Relaxed crystal structures

BeSiN2 (P3m1), relaxed in r2SCAN:
{"group": "P3m1", "cell": {"a": 2.752, "c": 4.557}, "sites": [["Si", "1a", 0, 0, 0], ["N", "1b", "1/3", "2/3", 0.2714], ["Be", "1c", "2/3", "1/3", 0.451], ["N", "1c", "2/3", "1/3", 0.8135]]}

MgSiN2 (R-3m), relaxed in PBEsol:
{"group": "R-3m", "cell": {"a": 2.83, "c": 14.58}, "sites": [["Mg", "3a", 0, 0, 0], ["Si", "3b", 0, 0, 0.5], ["N", "6c", 0, 0, 0.2368]]}

ZnSiN2 (R-3m), relaxed in r2SCAN:
{"group": "R-3m", "cell": {"a": 2.819, "c": 14.88}, "sites": [["Zn", "3a", 0, 0, 0], ["Si", "3b", 0, 0, 0.5], ["N", "6c", 0, 0, 0.2344]]}

BeSiN2 (R-3m), relaxed in r2SCAN:
{"group": "R-3m", "cell": {"a": 2.694, "c": 13.262}, "sites": [["Be", "3a", 0, 0, 0], ["Si", "3b", 0, 0, 0.5], ["N", "6c", 0, 0, 0.2454]]}

SiCN2 (Pmn21), relaxed in r2SCAN:
{"group": "Pmn2_1", "cell": {"a": 2.634, "b": 4.433, "c": 6.127}, "sites": [["C", "2a", 0, 0.7846, 0], ["Si", "2a", 0, 0.7056, 0.3073], ["N", "2a", 0, 0.0402, 0.4524], ["N", "2a", 0, 0.5119, 0.8667]]}
